Relaxed structures from a DFT study of a C vacancy near the interface of SiO2 on the polar faces of 4H-SiC

They can include metastable forms and reference structures, such as a clean host or a free molecule. Learned potentials proposed many of the starting structures, and made any amorphous part.

A periodic cell (C181H16O126Si240, charge -2), relaxed in HSE06:
563
Lattice="10.6704 11.089 0 -11.524 11.089 0 -0.8096 0.6209 25.9901" pbc="T T T"
C 4.074 4.619 0.5
C 3.644 15.705 0.524
C 3.185 7.602 0.612
C 2.752 18.698 0.645
C 0.982 5.287 0.728
C -4.931 6.85 0.721
C 6.19 6.831 0.658
C -2.807 9.019 0.721
C 8.288 9.017 0.697
C 7.55 12.126 0.736
C -6.575 12.71 0.659
C 4.524 12.705 0.663
C 0.558 16.372 0.742
C 1.898 2.369 0.774
C -1.071 3.043 0.801
C -1.9 6.056 0.817
C 0.204 8.274 0.818
C -5.776 9.804 0.799
C 5.325 9.803 0.757
C -8.767 10.548 0.777
C 2.34 10.538 0.78
C -0.653 11.187 0.791
C 10.436 11.191 0.779
C -3.542 12.12 0.75
C 1.477 13.448 0.788
C -1.492 14.125 0.808
C -4.474 14.96 0.779
C 6.617 14.968 0.792
C -2.323 17.141 0.812
C -0.231 19.364 0.817
Si 2.763 5.84 1.176
Si -7.884 13.978 1.244
Si 2.337 16.922 1.193
Si 4.91 8.058 1.286
Si -4.045 10.314 1.295
Si 7.044 10.316 1.273
Si 3.218 13.96 1.263
Si -5.77 16.206 1.289
Si 5.321 16.203 1.314
Si -3.659 18.395 1.346
Si 0.619 3.57 1.402
Si -2.35 4.31 1.407
Si -3.229 7.309 1.367
Si -6.209 8.074 1.351
Si 1.927 8.793 1.371
Si -1.089 9.483 1.404
Si -7.049 11.032 1.377
Si 4.059 11.012 1.388
Si -10.055 11.74 1.398
Si 1.058 11.725 1.413
Si -4.911 13.252 1.365
Si 6.184 13.252 1.368
Si 0.198 14.649 1.409
Si -2.774 15.396 1.403
Si 1.478 19.894 1.361
Si -1.535 20.575 1.387
Si -0.211 6.572 1.45
Si -1.872 12.438 1.521
Si 9.214 12.444 1.513
Si -0.641 17.659 1.451
C 2.754 5.828 3.111
C 4.94 8.012 3.111
C 2.334 16.913 3.14
C -3.212 7.31 3.246
C -6.211 8.062 3.23
C 1.945 8.771 3.245
C -4.045 10.302 3.208
C 7.047 10.309 3.177
C -4.917 13.229 3.246
C 6.181 13.234 3.245
C -7.893 13.977 3.165
C 3.211 13.957 3.186
C -5.785 16.184 3.181
C 5.309 16.19 3.209
C -3.634 18.397 3.221
C 1.488 19.881 3.244
C 0.627 3.599 3.274
C -2.354 4.349 3.274
C -0.216 6.557 3.296
C -1.067 9.505 3.282
C -7.05 11.026 3.252
C 4.069 10.999 3.253
C -10.046 11.746 3.272
C 1.07 11.728 3.286
C 9.184 12.469 3.343
C 0.207 14.678 3.281
C -2.779 15.435 3.27
C -0.639 17.647 3.3
C -1.516 20.6 3.263
C -1.902 12.463 3.35
Si 2.353 4.123 3.828
Si 4.457 6.34 3.816
Si -4.494 8.563 3.846
Si 6.589 8.563 3.83
Si -6.205 14.476 3.846
Si 1.931 15.187 3.838
Si 4.029 17.418 3.835
Si 0.217 1.888 3.931
Si -0.646 4.835 3.905
Si -3.651 5.586 3.866
Si 1.508 7.055 3.87
Si -1.5 7.791 3.902
Si 3.716 9.204 3.893
Si -7.483 9.298 3.874
Si 0.676 9.986 3.91
Si -2.344 10.734 3.915
Si 8.726 10.739 3.905
Si -5.338 11.511 3.871
Si 5.759 11.507 3.88
Si 2.798 12.212 3.887
Si -8.329 12.262 3.863
Si -0.189 12.957 3.939
Si -3.212 13.712 3.899
Si 7.879 13.715 3.904
Si 4.896 14.46 3.858
Si -1.07 15.918 3.901
Si -4.087 16.683 3.851
Si 1.076 18.145 3.861
Si -1.945 18.883 3.892
Si 0.195 21.104 3.887
C 2.341 4.112 5.736
C 4.404 6.405 5.684
C -4.505 8.565 5.743
C 6.52 8.612 5.694
C -6.211 14.49 5.741
C 1.932 15.185 5.745
C -4.099 16.699 5.736
C 4.026 17.429 5.736
C 0.206 1.89 5.801
C -0.665 4.833 5.78
C -3.655 5.595 5.756
C 1.44 7.011 5.751
C -1.514 7.797 5.781
C -7.487 9.3 5.765
C 0.705 9.975 5.801
C -2.343 10.74 5.792
C 8.733 10.756 5.782
C -5.343 11.507 5.759
C 5.801 11.559 5.757
C 2.812 12.183 5.786
C -8.332 12.257 5.762
C -0.197 12.957 5.81
C -3.217 13.718 5.775
C 7.884 13.731 5.781
C 4.894 14.47 5.755
C -1.08 15.927 5.775
C 1.065 18.15 5.753
C -1.964 18.894 5.77
C 0.198 21.109 5.778
Si 4.431 8.505 6.201
Si -5.843 16.279 6.33
Si -3.744 18.46 6.334
Si 0.644 3.625 6.381
Si -2.367 4.358 6.38
Si 2.771 5.854 6.36
Si -0.227 6.559 6.379
Si -3.23 7.327 6.368
Si -6.211 8.064 6.373
Si -1.035 9.509 6.409
Si -4.065 10.277 6.398
Si 7.002 10.269 6.374
Si -7.053 11.025 6.389
Si 1.104 11.71 6.415
Si -10.038 11.752 6.401
Si -1.928 12.476 6.388
Si 9.154 12.48 6.386
Si -4.939 13.243 6.372
Si 6.176 13.237 6.386
Si 3.209 13.931 6.397
Si -7.907 13.987 6.379
Si 0.221 14.699 6.383
Si -2.812 15.463 6.365
Si 5.302 16.196 6.367
Si 2.336 16.915 6.385
Si -0.661 17.666 6.366
Si 1.481 19.879 6.388
Si -1.521 20.615 6.393
Si 2.013 8.672 6.471
Si 4.162 10.927 6.473
C -3.24 7.337 8.245
C 4.823 8.127 8.244
C -2.804 15.457 8.243
C -5.819 16.23 8.223
C -0.652 17.675 8.242
C -3.692 18.442 8.218
C 0.641 3.631 8.261
C -2.371 4.363 8.26
C 2.75 5.854 8.275
C -0.224 6.582 8.26
C -6.214 8.068 8.268
C -9.194 8.799 8.279
C -1.09 9.536 8.294
C -4.085 10.287 8.289
C 7.001 10.29 8.283
C -7.064 11.025 8.286
C -10.046 11.761 8.292
C 1.057 11.756 8.306
C -1.947 12.483 8.26
C 9.147 12.484 8.26
C -4.948 13.229 8.255
C 6.154 13.229 8.273
C -7.913 13.981 8.281
C 3.186 13.98 8.297
C 0.215 14.717 8.261
C 5.295 16.207 8.251
C 2.326 16.933 8.282
C -1.519 20.628 8.28
C 1.863 8.791 8.364
C 4.041 11.068 8.372
Si -1.059 3.109 8.848
Si -1.938 6.117 8.831
Si 6.101 6.892 8.828
Si -1.492 14.203 8.841
Si -4.553 14.976 8.814
Si 6.563 14.951 8.842
Si -2.391 17.224 8.803
Si 1.053 5.355 8.906
Si -4.937 6.835 8.889
Si -7.914 7.568 8.912
Si 3.185 7.587 8.923
Si 0.183 8.3 8.93
Si -2.802 9.053 8.902
Si -5.791 9.79 8.917
Si 5.288 9.789 8.929
Si -8.768 10.526 8.91
Si 2.337 10.519 8.936
Si -11.767 11.268 8.901
Si -0.66 11.267 8.91
Si -3.653 12.019 8.908
Si 7.439 12.008 8.912
Si -6.645 12.751 8.93
Si -9.616 13.496 8.917
Si 1.484 13.487 8.926
Si -7.501 15.718 8.901
Si 3.601 15.7 8.917
Si 0.615 16.438 8.903
Si -0.239 19.394 8.892
Si -3.249 20.146 8.887
Si 4.456 12.758 8.97
C -1.05 3.098 10.711
C -1.944 6.125 10.681
C -1.479 14.19 10.703
C -4.553 14.95 10.669
C 6.551 14.946 10.694
C -2.375 17.221 10.656
C 1.044 5.348 10.823
C -4.938 6.837 10.787
C -7.91 7.573 10.819
C 3.18 7.569 10.842
C 0.171 8.294 10.822
C -2.81 9.052 10.8
C -5.794 9.79 10.823
C 5.306 9.797 10.847
C -8.774 10.529 10.8
C 2.321 10.53 10.829
C -11.77 11.279 10.795
C -0.673 11.279 10.805
C -3.652 12.021 10.821
C 7.445 12.02 10.829
C -9.621 13.503 10.826
C 1.477 13.504 10.836
C -7.496 15.705 10.816
C 3.604 15.706 10.827
C 0.616 16.437 10.815
C -5.376 17.936 10.758
C -0.239 19.39 10.784
C -3.236 20.144 10.789
C -6.65 12.745 10.861
C 4.451 12.762 10.9
Si -2.37 4.359 11.094
Si -2.804 15.455 11.072
Si -1.517 1.43 11.447
Si -5.333 5.099 11.388
Si -0.267 6.563 11.405
Si -3.222 7.305 11.386
Si -9.208 8.805 11.409
Si 1.886 8.8 11.425
Si -1.094 9.548 11.403
Si -4.084 10.289 11.433
Si 7.011 10.287 11.438
Si -10.058 11.77 11.399
Si 1.041 11.768 11.413
Si -1.943 12.522 11.445
Si -4.926 13.267 11.434
Si 0.169 14.716 11.449
Si -5.764 16.202 11.364
Si 2.328 16.938 11.447
Si -0.698 17.656 11.38
Si -3.663 18.398 11.362
Si -1.521 20.637 11.383
Si 0.599 3.628 11.451
Si 2.757 5.851 11.452
Si -6.203 8.066 11.457
Si 4.89 8.07 11.456
Si -7.081 11.006 11.471
Si 4.019 11.008 11.486
Si 6.176 13.263 11.459
Si -7.929 14 11.487
Si 3.168 14 11.508
C -2.362 4.341 12.818
C -2.795 15.435 12.798
C -5.287 5.087 13.27
C -0.293 6.532 13.308
C -3.204 7.274 13.284
C -9.226 8.801 13.286
C 1.868 8.8 13.306
C -1.092 9.566 13.273
C -4.085 10.288 13.324
C 7.017 10.286 13.331
C -10.054 11.771 13.259
C 1.04 11.774 13.274
C -5.716 16.18 13.253
C -0.722 17.626 13.283
C -3.634 18.365 13.266
C -1.515 20.651 13.256
C -1.519 1.456 13.43
C 0.558 3.629 13.409
C 2.777 5.861 13.362
C -6.186 8.061 13.402
C 4.912 8.062 13.409
C -7.084 10.986 13.398
C 4.013 10.989 13.416
C -1.951 12.55 13.427
C -4.911 13.276 13.369
C 6.192 13.274 13.393
C 0.127 14.722 13.407
C 2.348 16.954 13.355
C -7.948 14.016 13.455
C 3.145 14.021 13.473
Si -0.909 4.795 13.846
Si -3.464 5.44 13.789
Si -1.508 7.819 13.845
Si -1.342 15.889 13.828
Si -3.897 16.535 13.771
Si -1.94 18.907 13.827
Si -2.746 2.885 13.876
Si -6.551 6.304 13.915
Si 4.548 6.305 13.913
Si 1.415 7.074 13.898
Si -10.488 10.05 13.873
Si 0.609 10.051 13.887
Si -2.378 10.784 13.927
Si 8.724 10.779 13.924
Si -3.178 13.98 13.858
Si -6.182 14.514 13.943
Si 0.982 18.166 13.882
Si 0.218 1.877 13.985
Si 2.241 4.2 14.036
Si -4.441 8.533 13.953
Si 6.655 8.531 13.951
Si -7.55 9.221 14.023
Si 3.549 9.221 14.033
Si -5.361 11.529 13.954
Si 5.738 11.523 13.966
Si -8.37 12.243 13.952
Si 2.726 12.243 13.967
Si -0.213 12.97 13.991
Si 4.915 14.509 13.961
Si 1.809 15.292 14.039
C -2.382 4.41 15.134
C -2.816 15.505 15.115
H 1.256 7.138 15.347
H 0.82 18.237 15.33
O -6.318 6.17 15.548
O 4.788 6.164 15.545
O -1.57 7.949 15.477
O -10.432 10.215 15.52
O 0.657 10.22 15.535
O -1.99 19.03 15.461
O 0.421 1.658 15.649
O -4.117 8.569 15.587
O 6.989 8.561 15.585
O -7.78 8.947 15.646
O -2.378 10.522 15.561
O 8.737 10.512 15.557
O -5.462 11.546 15.574
O 5.638 11.533 15.586
O -8.578 12.12 15.585
O 2.513 12.128 15.599
O -6.017 14.721 15.578
O 5.078 14.727 15.594
O 1.989 4.482 15.658
O 3.322 8.947 15.657
O -0.014 12.753 15.657
O 1.553 15.582 15.658
Si -2.622 9.01 16.118
Si -3.039 20.089 16.112
H -2.401 4.452 16.219
Si -10.001 11.633 16.207
Si 1.09 11.639 16.217
H -2.833 15.546 16.2
Si -6.343 16.004 16.505
Si 4.747 16.013 16.513
H -0.706 1.77 17.067
Si 2.399 5.137 17.086
O 2.443 6.752 17.093
Si 3.072 8.249 17.108
Si -8.031 8.252 17.101
Si -5.314 11.846 17.136
Si 5.788 11.843 17.145
H -1.139 12.851 17.074
Si 1.962 16.233 17.089
O 2.002 17.848 17.086
O -4.084 12.867 17.335
O 7.017 12.87 17.33
O -7.645 15.661 17.399
O 3.442 15.673 17.404
O -5.258 16.363 17.644
O -4.841 5.287 17.652
O -2.36 8.95 17.688
O -6.647 12.56 17.735
O 4.454 12.558 17.74
O -2.775 20.027 17.681
O -6.576 8.191 17.789
O 4.528 8.192 17.797
O -9.881 11.493 17.81
O 1.214 11.494 17.82
O -1.08 1.563 17.933
O -5.049 10.413 17.858
O 6.06 10.415 17.872
O -1.513 12.641 17.94
O -9.021 9.101 18.062
O 2.076 9.097 18.065
O 1.506 4.594 18.321
O 1.075 15.692 18.329
Si -2.921 13.246 18.387
Si 8.179 13.25 18.382
O -2.394 3.783 18.515
O -2.815 14.868 18.516
Si -5.535 9.075 18.632
Si 5.569 9.076 18.64
O -2.162 6.484 18.714
O -2.585 17.568 18.712
Si -2.721 7.993 18.93
Si -9.623 10.326 18.931
Si 1.473 10.321 18.933
Si -3.14 19.078 18.928
O -4.332 8.078 19.038
O -4.749 19.169 19.043
Si -6.982 13.31 19.133
Si 4.115 13.311 19.136
Si -5.235 5.044 19.243
Si -5.658 16.129 19.236
O -8.544 13.693 19.269
O 2.554 13.7 19.267
O -6.057 14.579 19.412
O 5.041 14.581 19.411
Si -2.416 5.077 19.489
Si -2.84 16.162 19.488
Si 1.879 3.714 19.642
Si 1.454 14.809 19.648
H -6.282 5.941 19.72
O 0.065 10.015 19.654
H -6.703 17.032 19.706
O -0.356 21.111 19.659
O -3.342 12.547 19.784
O 7.76 12.543 19.775
O -6.246 9.559 19.985
O 4.854 9.56 19.99
O -3.893 5.234 20.13
O -4.318 16.319 20.126
O 0.52 3.016 20.175
O -8.589 10.669 20.153
O 2.505 10.664 20.156
O 0.097 14.108 20.183
O -2.063 8.602 20.257
O -6.567 12.256 20.274
O 4.522 12.258 20.279
O -2.475 19.684 20.254
O -1.326 4.852 20.651
Si -7.041 10.772 20.667
Si 4.053 10.772 20.67
O -1.751 15.942 20.653
Si -1.007 9.684 20.815
Si -1.43 20.772 20.818
O 2.437 4.651 20.867
O 2.015 15.743 20.876
Si -0.517 3.599 21.288
O -1.842 10.977 21.313
O 9.251 10.971 21.311
Si 8.251 12.248 21.279
Si -2.843 12.251 21.285
Si -0.941 14.692 21.294
O -1.551 2.455 21.73
O -1.976 13.548 21.736
O 1.051 6.682 21.752
O 0.644 17.78 21.766
O -0.242 8.996 22.062
O -0.664 20.085 22.068
Si 1.661 5.238 22.172
O -6.571 10.688 22.215
O 4.52 10.69 22.216
O -4.168 12.022 22.205
O 6.922 12.028 22.193
Si 1.242 16.329 22.183
O 0.419 4.208 22.479
O -0.005 15.304 22.484
Si 0.2 7.62 22.762
Si -0.219 18.712 22.771
Si -5.461 11.522 23.072
Si 5.631 11.529 23.066
O -1.12 6.78 23.221
O -1.531 17.859 23.225
O 2.542 5.483 23.501
O 2.12 16.575 23.516
O 4.808 12.656 23.844
O -6.284 12.65 23.85
O 1.163 7.908 24.027
O 0.734 19.002 24.05
O -2.251 4.449 24.119
O -2.665 15.528 24.128
O -7.408 14.771 24.227
O 3.69 14.775 24.241
O -1.326 2.024 24.338
O -6.017 5.984 24.331
O -7.152 8.174 24.292
O -4.415 8.238 24.311
O 3.949 8.165 24.26
O 2.391 10.1 24.34
O -4.916 10.636 24.291
O 6.187 10.645 24.279
O -1.744 13.103 24.343
O -6.44 17.062 24.278
O -4.832 19.332 24.26
O -2.798 21.462 24.347
O -8.707 10.103 24.357
O -2.374 10.369 24.364
O -11.084 11.242 24.354
O 0.017 11.231 24.362
O -8.88 12.652 24.383
O 2.216 12.651 24.389
Si -1.5 5.866 24.494
Si -1.914 16.947 24.499
Si -7.833 16.25 24.608
Si 3.26 16.248 24.631
Si -5.771 7.503 24.849
Si 5.341 7.492 24.799
Si 2.456 8.546 24.767
Si -8.646 8.551 24.79
Si 7.329 9.663 24.837
Si -7.432 13.282 24.77
Si 3.664 13.28 24.777
Si -3.769 9.664 24.86
Si -9.587 11.31 24.93
Si 1.518 11.302 24.935
Si -1.444 11.613 24.924
Si 9.644 11.621 24.911
Si -2.286 3.114 25.072
Si -2.702 14.192 25.08
O -0.092 5.66 25.305
O -0.507 16.746 25.318
O -2.544 6.746 25.372
O -4.051 13.21 25.363
O 7.032 13.233 25.351
O -2.959 17.832 25.367
H 1.002 2.999 25.67
H -0.628 8.854 25.714
H -6.613 10.437 25.697
H 4.482 10.469 25.658
H 0.587 14.073 25.684
H -5.247 15.563 25.675
H 5.837 15.581 25.689
H -1.06 19.939 25.713
